Relaxed point defects in ScGa3N4 (Cm)

Each is one defect in a periodic cell, named by the atoms that it adds and removes. Nearby atoms may have rearranged, and its site needn't be the most stable one. Unless it was free, the lattice is the bulk crystal's, which may come from another functional.

One interstitial H atom (Ga27HN36Sc9, charge +1), loosely relaxed in r2SCAN:
73
Lattice="0 -9.7899 0 9.2355 0 4.9782 -8.6454 -4.8949 4.9918" pbc="T T T"
N 0.095 -8.169 1.227
N 0.101 -4.898 1.211
N 0.098 -1.63 1.223
Ga 1.853 -8.148 2.082
Ga 1.841 -4.893 2.077
Ga 1.853 -1.64 2.083
Ga -1.424 -8.012 2.389
Ga -1.417 -1.768 2.392
Ga -1.367 -4.893 2.454
H -0.315 -9.773 2.703
N -1.069 -9.789 3.405
N 4.744 -8.147 3.498
N -1.234 -6.506 3.55
N 4.748 -4.896 3.521
N -1.234 -3.28 3.549
N 4.743 -1.643 3.499
N -4.528 -13.057 4.006
N 1.447 -11.424 4.012
N -4.468 -9.787 4.012
N 7.389 -9.786 3.994
N 1.448 -8.149 4.011
N -4.529 -6.517 4.006
N 7.405 -6.524 3.999
N 1.425 -4.891 3.995
N 7.404 -3.26 3.995
Ga -5.47 -11.416 4.519
Ga -5.472 -8.159 4.518
Ga 6.425 -8.151 4.484
Ga 0.472 -6.52 4.522
Ga -5.504 -4.892 4.52
Ga 6.433 -4.891 4.51
Ga 0.471 -3.263 4.522
Ga 6.426 -1.633 4.484
Ga 0.606 -9.786 4.633
Sc -2.594 -9.791 4.934
Sc -2.705 -13.06 5.007
Sc -8.629 -11.423 4.989
Sc -8.631 -8.164 4.986
Sc 3.301 -8.145 4.984
Sc -2.707 -6.522 5.007
Sc 3.266 -4.895 4.972
Sc 3.3 -1.646 4.983
N -2.565 -11.385 6.169
N 3.381 -9.792 6.184
N -2.566 -8.199 6.169
N 3.374 -6.518 6.189
N -2.575 -4.897 6.208
N 3.375 -3.274 6.19
N -5.808 -11.416 6.496
N 0.154 -9.79 6.524
N -5.807 -8.16 6.497
N 6.081 -8.143 6.476
N 0.149 -6.527 6.497
N -5.822 -4.894 6.504
N 6.111 -4.893 6.492
N 0.15 -3.258 6.498
N 6.084 -1.641 6.475
Ga -0.844 -11.427 7.075
Ga 5.107 -9.789 7.056
Ga -0.844 -8.15 7.072
Ga 5.091 -6.504 7.065
Ga -0.84 -4.894 7.066
Ga 5.094 -3.28 7.065
Ga -4.037 -11.403 7.427
Ga -4.037 -8.178 7.427
Ga 1.916 -6.528 7.439
Ga -4.051 -4.895 7.44
Ga 1.917 -3.262 7.439
Ga 1.935 -9.792 7.457
N 2.075 -11.42 8.514
N 2.074 -8.162 8.511
N 2.046 -4.895 8.51
Sc 0.577 -4.898 9.958

One interstitial H atom (Ga27HN36Sc9, charge -1), relaxed in r2SCAN:
73
Lattice="0 -9.7899 0 9.2355 0 4.9782 -8.6454 -4.8949 4.9918" pbc="T T T"
Sc 0.021 -6.53 0.012
Sc 0.002 -3.262 0.017
Sc 0.003 -0.01 0.016
N 0.097 -8.17 1.217
N 0.097 -4.894 1.217
N 0.105 -1.637 1.235
Ga 1.834 -8.153 2.089
Ga 1.834 -4.903 2.09
Ga 1.843 -1.634 2.1
Ga -1.362 -8.172 2.471
Ga -1.363 -4.889 2.471
Ga -1.386 -1.634 2.463
Ga 4.507 -6.53 2.56
N -1.259 -9.806 3.544
N 4.808 -8.228 3.522
N -1.221 -6.53 3.523
N 4.808 -4.832 3.522
N -1.259 -3.253 3.543
N 4.743 -1.634 3.521
H 3.103 -6.529 3.822
N 1.423 -11.422 4.014
N -4.533 -9.788 3.995
N 1.374 -8.2 3.997
N -4.525 -6.526 4.031
N 7.414 -6.525 4.022
N 1.376 -4.851 3.998
N -4.532 -3.266 3.994
N 7.417 -3.246 3.998
N 7.418 -0.013 3.998
Ga -5.504 -11.422 4.491
Ga 0.44 -9.805 4.521
Ga -5.494 -8.162 4.522
Ga 6.453 -8.169 4.52
Ga 0.482 -6.526 4.498
Ga -5.494 -4.892 4.522
Ga 6.453 -4.881 4.52
Ga 0.439 -3.248 4.521
Ga 6.429 -1.63 4.507
Sc 3.267 -8.079 4.923
Sc 3.269 -4.98 4.924
Sc -2.716 -13.043 5.021
Sc 3.272 -11.425 4.991
Sc -2.716 -9.808 5.019
Sc -2.679 -6.53 4.983
N -2.618 -11.425 6.242
N 3.374 -9.773 6.169
N -2.56 -8.152 6.19
N -2.56 -4.91 6.19
N 3.374 -3.286 6.171
N 3.407 -6.531 6.267
N -5.841 -11.423 6.439
N 0.136 -13.047 6.504
N 0.137 -9.797 6.504
N -5.807 -8.161 6.509
N 6.122 -8.161 6.501
N 0.167 -6.527 6.493
N -5.808 -4.896 6.509
N 6.121 -4.894 6.501
N 6.097 -1.632 6.481
Ga 5.096 -9.78 7.048
Ga 5.096 -3.274 7.048
Ga -0.873 -11.422 7.087
Ga -0.833 -8.155 7.066
Ga 5.13 -6.528 7.082
Ga -0.833 -4.899 7.066
Ga 1.919 -9.786 7.417
Ga -4.027 -8.147 7.443
Ga -4.027 -4.912 7.442
Ga 1.918 -3.269 7.419
Ga 1.927 -6.53 7.455
N 2.044 -11.422 8.486
N 2.048 -8.168 8.523
N 2.048 -4.889 8.522

One interstitial H atom (Ga54HN72Sc18, atomic moments summing to 0.7 μB), relaxed in r2SCAN:
145
Lattice="-6.5504 -3.2633 -9.9654 -5.9603 -11.4215 0.0045 -11.9206 6.5266 0.009" pbc="T T T"
Sc -12.518 -4.896 -9.958
Sc -12.515 -1.633 -9.957
Sc -18.478 -6.526 -9.95
Sc -18.477 -3.263 -9.949
N -12.402 -13.053 -8.757
N -12.403 -9.787 -8.761
N -18.352 -8.164 -8.754
N -12.396 -6.528 -8.752
N -12.395 -3.266 -8.75
N -18.352 -1.625 -8.753
N -12.395 -0.001 -8.753
N -18.365 -4.895 -8.741
N -18.353 1.632 -8.748
N -15.628 -9.791 -8.457
N -21.586 -8.161 -8.452
N -9.665 -8.157 -8.462
N -15.631 -6.527 -8.458
N -21.596 -4.896 -8.476
N -9.667 -4.898 -8.463
N -15.63 -3.265 -8.455
N -9.668 -1.632 -8.461
N -15.625 -0.002 -8.456
Ga -10.666 -13.058 -7.899
Ga -10.669 -9.786 -7.901
Ga -16.619 -8.16 -7.883
Ga -10.66 -6.526 -7.888
Ga -16.625 -4.896 -7.88
Ga -10.657 -3.265 -7.889
Ga -16.62 -1.631 -7.884
Ga -10.661 -0.001 -7.888
Ga -16.618 1.629 -7.882
Ga -13.868 -9.787 -7.512
Ga -19.82 -8.169 -7.508
Ga -13.869 -6.524 -7.511
Ga -19.838 -4.896 -7.478
Ga -7.906 -4.892 -7.516
Ga -13.868 -3.264 -7.508
Ga -19.82 -1.622 -7.507
Ga -7.908 -1.629 -7.513
Ga -13.864 -0.004 -7.509
N -13.74 -11.418 -6.438
N -13.734 -8.154 -6.438
N -19.668 -6.553 -6.432
N -7.77 -6.519 -6.442
N -13.731 -4.895 -6.438
N -7.775 -3.262 -6.442
N -19.668 -3.238 -6.434
N -13.73 -1.633 -6.437
N -13.728 1.625 -6.437
H -9.606 -11.423 -6.225
N -11.092 -9.775 -5.977
N -17.024 -8.163 -5.963
N -11.071 -6.522 -5.969
N -17.024 -4.897 -5.959
N -11.07 -3.264 -5.97
N -17.023 -1.629 -5.963
N -5.131 -1.644 -5.98
N -11.072 -0.002 -5.969
N -17.031 1.628 -5.963
Ga -12.047 -11.42 -5.46
Ga -6.076 -6.529 -5.461
Ga -12.039 -4.892 -5.458
Ga -6.085 -3.276 -5.457
Ga -12.037 -1.633 -5.457
Ga -12.036 1.631 -5.456
Ga -12.045 -8.143 -5.45
Ga -17.988 -6.531 -5.448
Ga -17.987 -3.262 -5.45
Sc -9.232 -13.038 -4.982
Sc -9.231 -9.804 -4.984
Sc -15.196 -8.16 -4.969
Sc -9.237 -6.53 -4.979
Sc -15.193 -4.894 -4.971
Sc -9.24 -3.265 -4.977
Sc -15.194 -1.628 -4.972
Sc -9.242 -0.001 -4.976
Sc -15.196 1.637 -4.976
N -9.12 -8.159 -3.769
N -15.075 -6.527 -3.765
N -9.12 -4.897 -3.77
N -15.074 -3.261 -3.765
N -9.118 -1.633 -3.769
N -15.077 0.005 -3.767
N -9.119 1.629 -3.768
N -15.079 3.264 -3.763
N -9.11 -11.421 -3.741
N -12.353 -8.158 -3.47
N -18.303 -6.527 -3.466
N -6.392 -6.528 -3.479
N -12.349 -4.897 -3.475
N -18.305 -3.264 -3.469
N -6.392 -3.268 -3.477
N -12.351 -1.63 -3.475
N -6.39 -0.001 -3.48
N -12.348 1.634 -3.474
Ga -7.372 -11.421 -2.899
Ga -7.383 -8.161 -2.907
Ga -13.342 -6.525 -2.897
Ga -7.385 -4.898 -2.904
Ga -13.337 -3.265 -2.903
Ga -7.381 -1.634 -2.906
Ga -13.341 0.004 -2.904
Ga -7.384 1.63 -2.904
Ga -13.341 3.267 -2.901
Ga -10.589 -8.162 -2.526
Ga -16.544 -6.526 -2.52
Ga -10.59 -4.894 -2.526
Ga -16.546 -3.259 -2.523
Ga -4.629 -3.26 -2.531
Ga -10.59 -1.628 -2.525
Ga -16.549 0.003 -2.527
Ga -4.63 0.002 -2.525
Ga -10.589 1.632 -2.523
N -10.453 -6.527 -1.457
N -16.416 -4.891 -1.452
N -4.494 -4.893 -1.461
N -10.462 -3.261 -1.454
N -16.414 -1.627 -1.455
N -4.502 -1.631 -1.455
N -10.451 3.265 -1.453
N -10.459 -9.788 -1.448
N -10.458 0.001 -1.45
N -7.795 -8.16 -0.988
N -13.757 -6.526 -0.979
N -7.8 -4.894 -0.986
N -13.755 -3.264 -0.986
N -7.798 -1.633 -0.988
N -13.753 0.003 -0.986
N -1.834 -0.002 -0.986
N -7.796 1.628 -0.985
N -13.757 3.265 -0.982
Ga -8.763 -9.791 -0.473
Ga -8.762 -6.529 -0.474
Ga -14.724 -4.893 -0.47
Ga -2.801 -4.894 -0.48
Ga -8.769 -3.263 -0.475
Ga -14.719 -1.628 -0.483
Ga -2.807 -1.631 -0.48
Ga -8.764 -0.002 -0.471
Ga -8.759 3.262 -0.472
Sc -5.96 -8.158 0.001
Sc -11.921 -6.53 0.006
Sc -5.965 -4.891 -0.001
Sc -0.002 -0.001 0
Sc -11.922 3.267 0.005

One interstitial Li atom (Ga54LiN72Sc18, charge +1), relaxed in r2SCAN:
145
Lattice="-6.5504 -3.2633 -9.9654 -5.9603 -11.4215 0.0045 -11.9206 6.5266 0.009" pbc="T T T"
Sc -12.513 -4.91 -9.953
Sc -18.471 -3.26 -9.955
Sc -12.52 -1.637 -9.952
Sc -12.509 -14.653 -9.942
Sc -12.506 -8.19 -9.942
N -18.348 -8.158 -8.752
N -12.389 -6.554 -8.75
N -12.395 -3.275 -8.751
N -18.343 -1.623 -8.753
N -12.375 -12.98 -8.726
N -12.373 -9.863 -8.726
N -18.354 -4.894 -8.748
N -12.393 -0.001 -8.75
N -18.35 1.655 -8.749
N -15.636 -9.788 -8.459
N -21.558 -8.196 -8.462
N -9.636 -8.123 -8.471
N -15.625 -6.528 -8.453
N -9.662 -4.893 -8.456
N -15.626 -3.266 -8.452
N -9.676 -1.635 -8.459
N -15.623 -0.003 -8.453
N -21.589 -4.897 -8.444
Ga -10.566 -9.715 -7.903
Ga -16.624 -8.148 -7.879
Ga -22.487 -6.604 -7.893
Ga -10.657 -6.512 -7.883
Ga -16.619 -4.894 -7.882
Ga -10.669 -3.272 -7.882
Ga -16.612 -1.634 -7.883
Ga -10.668 0.001 -7.883
Ga -16.617 1.613 -7.88
Li -12.13 -11.423 -7.559
Ga -13.915 -9.742 -7.505
Ga -19.798 -8.17 -7.497
Ga -13.866 -6.52 -7.509
Ga -19.813 -4.896 -7.501
Ga -7.901 -4.899 -7.514
Ga -13.866 -3.266 -7.506
Ga -7.955 -1.678 -7.507
Ga -19.795 -1.619 -7.5
Ga -13.863 -0.003 -7.505
N -13.688 -11.42 -6.434
N -13.735 -8.148 -6.431
N -19.698 -6.53 -6.431
N -7.763 -6.521 -6.44
N -13.728 -4.897 -6.438
N -19.696 -3.259 -6.437
N -7.772 -3.272 -6.434
N -13.726 -1.634 -6.437
N -13.722 1.627 -6.434
N -11.083 -9.82 -5.986
N -17.032 -8.157 -5.961
N -11.071 -6.535 -5.968
N -17.038 -4.896 -5.966
N -11.069 -3.268 -5.964
N -17.031 -1.63 -5.965
N -5.121 -1.603 -5.987
N -11.062 -0.002 -5.964
N -17.027 1.641 -5.964
Ga -12.039 -8.164 -5.456
Ga -6.071 -6.522 -5.46
Ga -12.041 -4.899 -5.453
Ga -17.997 -3.262 -5.454
Ga -6.077 -3.259 -5.46
Ga -12.037 -1.635 -5.453
Ga -18 -6.525 -5.446
Ga -12.033 1.63 -5.449
Ga -12.025 -11.421 -5.289
Sc -9.238 -9.797 -4.981
Sc -15.204 -8.156 -4.962
Sc -9.236 -6.524 -4.981
Sc -15.2 -4.898 -4.979
Sc -9.242 -3.266 -4.965
Sc -15.195 -1.632 -4.975
Sc -3.276 -1.629 -4.975
Sc -9.23 0 -4.981
Sc -15.19 1.637 -4.974
N -9.127 -11.42 -3.76
N -9.13 -8.163 -3.783
N -15.081 -6.523 -3.76
N -9.113 -4.898 -3.763
N -15.074 -3.268 -3.772
N -9.113 -1.625 -3.768
N -15.072 0.005 -3.771
N -9.116 1.624 -3.767
N -15.081 3.267 -3.761
N -12.352 -8.165 -3.476
N -18.314 -6.524 -3.466
N -6.39 -6.526 -3.48
N -12.349 -4.898 -3.474
N -18.315 -3.264 -3.473
N -6.387 -3.261 -3.477
N -12.348 -1.633 -3.473
N -12.349 1.632 -3.472
N -6.394 -0.003 -3.4
Ga -7.381 -11.42 -2.901
Ga -7.393 -8.158 -2.931
Ga -13.342 -6.526 -2.903
Ga -7.378 -4.896 -2.9
Ga -13.341 -3.264 -2.905
Ga -7.394 -1.65 -2.879
Ga -13.339 -0.001 -2.903
Ga -7.395 1.646 -2.879
Ga -13.34 3.265 -2.901
Ga -10.591 -8.159 -2.526
Ga -16.553 -6.524 -2.518
Ga -10.59 -4.895 -2.527
Ga -16.546 -3.271 -2.538
Ga -4.628 -3.261 -2.524
Ga -10.589 -1.632 -2.523
Ga -16.543 0.008 -2.537
Ga -4.611 -0.001 -2.491
Ga -10.591 1.629 -2.522
N -10.46 -6.527 -1.457
N -4.501 -4.897 -1.45
N -10.451 -3.266 -1.455
N -16.397 -1.631 -1.478
N -10.454 -0.002 -1.452
N -10.456 3.265 -1.455
N -10.459 -9.783 -1.443
N -16.426 -4.889 -1.439
N -4.488 -1.637 -1.443
N -7.826 -8.157 -1.013
N -13.756 -6.531 -0.986
N -7.782 -4.902 -0.975
N -13.756 -3.265 -0.983
N -7.799 -1.64 -0.971
N -13.756 0 -0.981
N -1.827 0.007 -0.98
N -7.804 1.632 -0.972
N -13.75 3.268 -0.984
Ga -8.772 -9.79 -0.474
Ga -8.775 -6.522 -0.481
Ga -14.715 -4.901 -0.488
Ga -2.792 -4.887 -0.496
Ga -8.764 -3.271 -0.467
Ga -14.719 -1.632 -0.476
Ga -2.794 -1.631 -0.47
Ga -8.766 -0.004 -0.465
Ga -8.766 3.265 -0.469
Sc -5.984 -8.158 -0.107
Sc -11.925 -6.529 0.007
Sc -11.92 -3.261 0.006
Sc -11.917 3.274 0.008

One interstitial Al atom (AlGa27N36Sc9, charge +3), loosely relaxed in r2SCAN:
73
Lattice="0 -9.7899 0 9.2355 0 4.9782 -8.6454 -4.8949 4.9918" pbc="T T T"
Sc 0.007 -6.566 0.06
Sc 0.009 -3.202 0.059
N 0.113 -4.885 1.196
N 0.161 -8.318 1.296
N 0.158 -1.454 1.296
Ga 2.068 -8.01 2.026
Ga 2.072 -1.751 2.03
Ga 1.844 -4.882 2.07
Ga -1.488 -8.053 2.447
Ga -1.383 -4.884 2.435
Ga -1.489 -1.716 2.444
Al 0.467 -9.78 2.501
N -1.12 -9.78 3.495
N 4.701 -8.134 3.5
N -1.232 -6.498 3.512
N 4.782 -4.884 3.541
N -1.231 -3.269 3.512
N 4.699 -1.636 3.498
N 1.383 -11.293 3.909
N 1.379 -8.257 3.907
N -4.53 -13.04 3.993
N -4.503 -9.775 3.974
N -4.532 -6.509 3.992
N 7.415 -6.541 4.041
N 1.436 -4.879 3.976
N 7.416 -3.217 4.039
Ga -5.462 -11.401 4.479
Ga -5.462 -8.15 4.477
Ga 6.391 -8.141 4.491
Ga 0.452 -6.516 4.482
Ga -5.498 -4.879 4.472
Ga 6.458 -4.879 4.533
Ga 0.454 -3.242 4.483
Ga 6.389 -1.618 4.489
Ga 0.514 -9.777 4.866
Sc -2.702 -13.042 4.989
Sc 3.249 -11.403 4.976
Sc -2.666 -9.781 4.967
Sc 3.247 -8.158 4.973
Sc -2.704 -6.517 4.989
Sc 3.28 -4.885 4.973
N -2.541 -11.392 6.186
N 3.322 -9.78 6.202
N -2.542 -8.169 6.185
N 3.367 -6.534 6.165
N -2.589 -4.885 6.177
N 3.368 -3.238 6.166
N -5.826 -14.671 6.498
N 0.157 -13.023 6.464
N 6.068 -11.405 6.466
N -5.737 -11.334 6.47
N -5.739 -8.219 6.468
N 6.069 -8.146 6.469
N 0.156 -6.528 6.463
N 6.099 -4.881 6.491
N 0.146 -9.776 6.678
Ga 5.08 -9.776 7.037
Ga 5.086 -6.497 7.047
Ga -0.847 -4.88 7.004
Ga 5.086 -3.265 7.048
Ga -0.85 -11.443 7.119
Ga -0.85 -8.11 7.117
Ga -3.979 -11.371 7.448
Ga -3.98 -8.19 7.446
Ga 1.916 -6.531 7.41
Ga -4.015 -4.884 7.445
Ga 1.916 -3.238 7.411
Ga 1.937 -9.78 7.551
N 2.061 -4.885 8.456
N 2.043 -11.438 8.562
N 2.043 -8.121 8.56
N -1.316 -14.669 8.925
Sc 0.53 -4.886 9.772

One interstitial Al atom (AlGa27N36Sc9, charge +1), loosely relaxed in r2SCAN:
73
Lattice="0 -9.7899 0 9.2355 0 4.9782 -8.6454 -4.8949 4.9918" pbc="T T T"
Sc -0.012 -6.582 0.007
Sc 0.124 -3.23 0.102
N -0.698 -8.344 0.776
N 0.161 -4.933 1.207
N 0.209 -1.414 1.197
Ga 0.524 -9.201 1.991
Ga 1.893 -4.948 2.085
Ga 2.04 -1.604 2.096
Ga -1.692 -8.04 2.401
Ga -1.309 -1.605 2.441
Al 2.63 -8.221 2.482
Ga -1.291 -4.876 2.463
N -1.074 -9.675 3.438
N 4.601 -8.141 3.413
N -1.153 -6.544 3.494
N 4.819 -4.868 3.539
N -1.153 -3.215 3.489
N 4.755 -1.707 3.538
N -4.517 -13.033 3.991
N 1.473 -11.38 3.991
N -4.498 -6.504 4.021
N 1.444 -4.872 3.987
N -4.449 -9.788 4.062
N 1.733 -8.082 4.246
Ga -5.435 -8.149 4.517
Ga 6.507 -8.111 4.518
Ga 0.576 -6.547 4.515
Ga 6.501 -4.844 4.523
Ga 0.523 -3.223 4.498
Ga 6.402 -1.689 4.516
Ga -5.461 -11.42 4.572
Ga 0.658 -9.693 4.611
Ga -5.459 -4.871 4.584
Sc -2.669 -13.006 4.915
Sc 3.287 -4.847 4.948
Sc 3.29 -11.407 4.993
Sc -2.56 -9.753 4.968
Sc -2.649 -6.527 4.96
Sc 3.558 -8.116 5.245
N -2.468 -4.859 6.042
N -2.485 -11.392 6.147
N -2.513 -8.144 6.208
N 3.385 -6.369 6.246
N 3.433 -3.243 6.189
N 3.376 -9.858 6.277
N 5.832 -8.107 6.437
N 0.235 -13.01 6.489
N 6.169 -11.388 6.502
N 0.191 -9.752 6.522
N -5.784 -8.187 6.492
N 0.2 -6.502 6.502
N -5.475 -4.964 6.55
N 6.181 -4.854 6.507
N -5.716 -11.446 6.55
Ga -0.784 -4.854 6.895
Ga -0.777 -11.394 7.044
Ga 5.087 -9.844 7.12
Ga -0.787 -8.118 7.099
Ga 5.075 -6.378 7.104
Ga 5.15 -3.243 7.064
Ga -3.9 -11.335 7.422
Ga -4.007 -8.183 7.418
Ga 1.922 -9.785 7.504
Ga 1.949 -6.488 7.46
Ga -3.72 -4.972 7.481
Ga 1.996 -3.238 7.46
N 2.092 -8.129 8.536
N 2.08 -11.417 8.567
N 2.08 -4.851 8.558
N -1.554 -4.909 8.723
N -1.248 -11.362 8.934
N -1.12 -8.109 9.04
Sc 0.307 -5.032 9.576

One interstitial Al atom (AlGa27N36Sc9, charge +2, atomic moments summing to 0.8 μB), loosely relaxed in r2SCAN:
73
Lattice="0 -9.7899 0 9.2355 0 4.9782 -8.6454 -4.8949 4.9918" pbc="T T T"
Sc 0.087 -3.197 0.07
N -0.273 -8.246 0.996
N 0.155 -4.881 1.199
N 0.195 -1.429 1.231
Ga 1.882 -4.922 2.073
Ga 2.026 -1.673 2.122
Ga 0.566 -9.393 2.217
Al 2.734 -8.128 2.447
Ga -1.607 -8.019 2.368
Ga -1.355 -1.644 2.448
Ga -1.309 -4.872 2.45
N -1.067 -9.702 3.444
N 4.566 -8.123 3.386
N -1.18 -6.522 3.497
N 4.813 -4.849 3.542
N -1.169 -3.234 3.507
N 4.764 -1.668 3.515
N -4.505 -13.031 3.997
N -4.457 -9.776 4.031
N -4.496 -6.502 4.01
N 1.449 -4.888 3.978
N 1.495 -1.642 4.031
N 1.631 -8.125 4.052
Ga 6.387 -8.105 4.442
Ga -5.454 -11.411 4.539
Ga -5.438 -8.142 4.509
Ga 0.533 -6.534 4.49
Ga -5.468 -4.868 4.525
Ga 6.491 -4.845 4.528
Ga 0.51 -3.26 4.515
Ga 6.427 -1.651 4.507
Ga 0.651 -9.777 4.687
Sc -2.668 -13.02 4.944
Sc -2.573 -9.751 4.941
Sc -2.653 -6.524 4.962
Sc 3.284 -4.861 4.956
Sc 3.326 -1.637 5.011
Sc 3.448 -8.133 5.195
N -2.482 -11.379 6.142
N -2.501 -4.873 6.104
N -2.516 -8.156 6.19
N 3.382 -6.424 6.226
N 3.431 -3.262 6.196
N 3.369 -9.836 6.259
N 5.919 -8.119 6.403
N -5.711 -11.404 6.521
N 6.146 -11.395 6.49
N -5.761 -8.181 6.491
N 0.188 -6.516 6.478
N -5.641 -4.9 6.517
N 6.167 -4.864 6.499
N 0.21 -3.239 6.494
N 0.198 -9.762 6.555
Ga -0.799 -4.872 6.959
Ga -0.784 -11.411 7.058
Ga 5.102 -9.818 7.092
Ga -0.798 -8.124 7.09
Ga 5.09 -6.417 7.081
Ga 5.148 -3.255 7.066
Ga -3.895 -11.27 7.393
Ga -3.988 -8.17 7.417
Ga 1.931 -6.498 7.447
Ga -3.837 -4.98 7.429
Ga 1.977 -3.239 7.442
Ga 1.938 -9.781 7.524
N 2.087 -8.125 8.54
N 2.085 -4.865 8.512
N 2.086 -11.421 8.553
N -1.44 -14.655 8.835
N -1.273 -11.401 8.953
N -1.153 -8.112 9.02
Sc 0.414 -4.917 9.678
Sc 0.583 -11.414 9.959

One interstitial Ni atom (Ga27N36NiSc9, charge +2), loosely relaxed in r2SCAN:
73
Lattice="0 -9.7899 0 9.2355 0 4.9782 -8.6454 -4.8949 4.9918" pbc="T T T"
Sc 0.032 -3.414 0.087
N 0.216 -8.205 1.136
N 0.118 -1.719 1.193
N 0.092 -5.187 1.349
Ga 2.088 -8.243 1.937
Ga 1.962 -4.901 2.134
Ga 1.85 -1.655 2.066
Ga -1.465 -8.265 2.415
Ni 0.302 -6.79 2.444
Ga -1.373 -1.634 2.424
Ga -1.483 -4.812 2.495
N -1.247 -9.805 3.5
N 4.691 -8.169 3.518
N 4.753 -4.893 3.512
N -1.206 -3.223 3.528
N 4.772 -1.655 3.531
N -1.176 -6.432 3.602
N 1.256 -7.999 3.802
N -4.506 -13.042 3.999
N 1.441 -11.346 3.976
N -4.519 -9.772 3.962
N 7.398 -9.769 4.018
N -4.505 -6.543 3.981
N 7.457 -3.28 4.037
N 1.506 -4.802 4.057
Ga -5.466 -11.399 4.473
Ga 0.428 -9.747 4.462
Ga -5.482 -8.164 4.505
Ga 6.395 -8.16 4.485
Ga -5.445 -4.903 4.471
Ga 6.435 -4.89 4.496
Ga 0.488 -3.189 4.516
Ga 6.458 -1.644 4.514
Ga 0.52 -6.335 4.751
Sc 3.155 -8.125 4.906
Sc -2.68 -13.044 4.998
Sc 3.282 -11.395 4.968
Sc -2.706 -9.78 4.984
Sc -2.685 -6.522 5.015
Sc 3.35 -4.867 5.03
N 3.372 -9.722 6.132
N -2.548 -11.409 6.178
N -2.553 -8.154 6.207
N 3.35 -6.563 6.179
N -2.545 -4.889 6.208
N 3.4 -3.219 6.193
N 0.17 -13.029 6.491
N -5.719 -11.419 6.469
N 6.109 -11.402 6.477
N 0.173 -9.745 6.451
N -5.803 -8.175 6.492
N 6.1 -8.139 6.46
N -5.725 -4.984 6.46
N 6.07 -4.885 6.476
N 0.161 -6.501 6.609
Ga -0.82 -11.39 7.019
Ga 5.094 -9.775 7.022
Ga 5.092 -6.537 7.044
Ga -0.833 -8.158 7.098
Ga -0.836 -4.846 7.103
Ga 5.113 -3.223 7.061
Ga -3.976 -11.416 7.445
Ga 1.93 -9.762 7.404
Ga -4.024 -8.159 7.444
Ga 1.938 -3.259 7.418
Ga 1.938 -6.541 7.499
Ga -3.988 -4.936 7.458
N 2.087 -11.393 8.462
N 2.087 -4.883 8.506
N 2.033 -8.176 8.556
N -1.292 -11.423 8.934
Sc 0.558 -11.517 9.797
Sc 0.613 -4.975 9.944

One interstitial Ni atom (Ga27N36NiSc9, charge +4), loosely relaxed in r2SCAN:
73
Lattice="0 -9.7899 0 9.2355 0 4.9782 -8.6454 -4.8949 4.9918" pbc="T T T"
Sc 0.012 -6.564 0.054
Sc 0.017 -3.205 0.055
N 0.105 -4.885 1.191
N 0.182 -8.309 1.33
N 0.181 -1.461 1.333
N 2.756 -9.777 1.528
Ga 2.079 -7.973 2.026
Ga 2.079 -1.792 2.027
Ga 1.841 -4.882 2.065
Ga -1.469 -8.054 2.437
Ga -1.404 -4.885 2.425
Ga -1.471 -1.715 2.437
Ni 0.659 -9.779 2.53
N -1.042 -9.78 3.424
N 4.693 -8.123 3.501
N -1.253 -6.499 3.51
N 4.784 -4.882 3.548
N -1.253 -3.27 3.51
N 4.693 -1.644 3.502
N 1.359 -11.29 3.89
N 1.361 -8.26 3.89
N -4.553 -13.048 3.997
N -4.47 -9.775 3.972
N -4.551 -6.501 3.997
N 7.421 -6.54 4.04
N 1.429 -4.881 3.97
N 7.425 -3.217 4.04
Ga -5.456 -11.39 4.469
Ga -5.454 -8.16 4.467
Ga 6.391 -8.135 4.494
Ga 0.415 -6.492 4.485
Ga -5.532 -4.88 4.45
Ga 6.459 -4.878 4.536
Ga 0.415 -3.271 4.486
Ga 6.391 -1.623 4.494
Sc -2.62 -9.78 4.949
Ga 0.504 -9.775 4.855
Sc -2.727 -13.044 4.995
Sc 3.248 -11.406 4.98
Sc 3.25 -8.155 4.98
Sc -2.726 -6.515 4.994
Sc 3.28 -4.884 4.978
N -2.543 -11.378 6.174
N 3.327 -9.782 6.197
N -2.543 -8.181 6.174
N 3.359 -6.537 6.17
N -2.604 -4.885 6.192
N 3.359 -3.234 6.171
N 0.149 -13.02 6.457
N 6.076 -11.408 6.471
N -5.726 -11.315 6.46
N -5.727 -8.238 6.458
N 6.076 -8.143 6.472
N 0.148 -6.529 6.457
N 6.087 -4.881 6.488
N 0.141 -9.776 6.665
Ga 5.089 -9.776 7.031
Ga 5.084 -6.496 7.049
Ga -0.849 -4.881 7.019
Ga 5.084 -3.265 7.049
Ga -0.853 -11.44 7.118
Ga -0.852 -8.111 7.116
Ga 1.905 -13.026 7.415
Ga -3.974 -11.354 7.445
Ga -3.974 -8.201 7.443
Ga 1.903 -6.534 7.412
Ga -4.005 -14.674 7.48
Ga 1.932 -9.78 7.543
N 2.018 -4.886 8.465
N 2.041 -11.43 8.561
N 2.043 -8.129 8.559
N -1.312 -14.667 8.94
Sc 0.521 -4.887 9.822
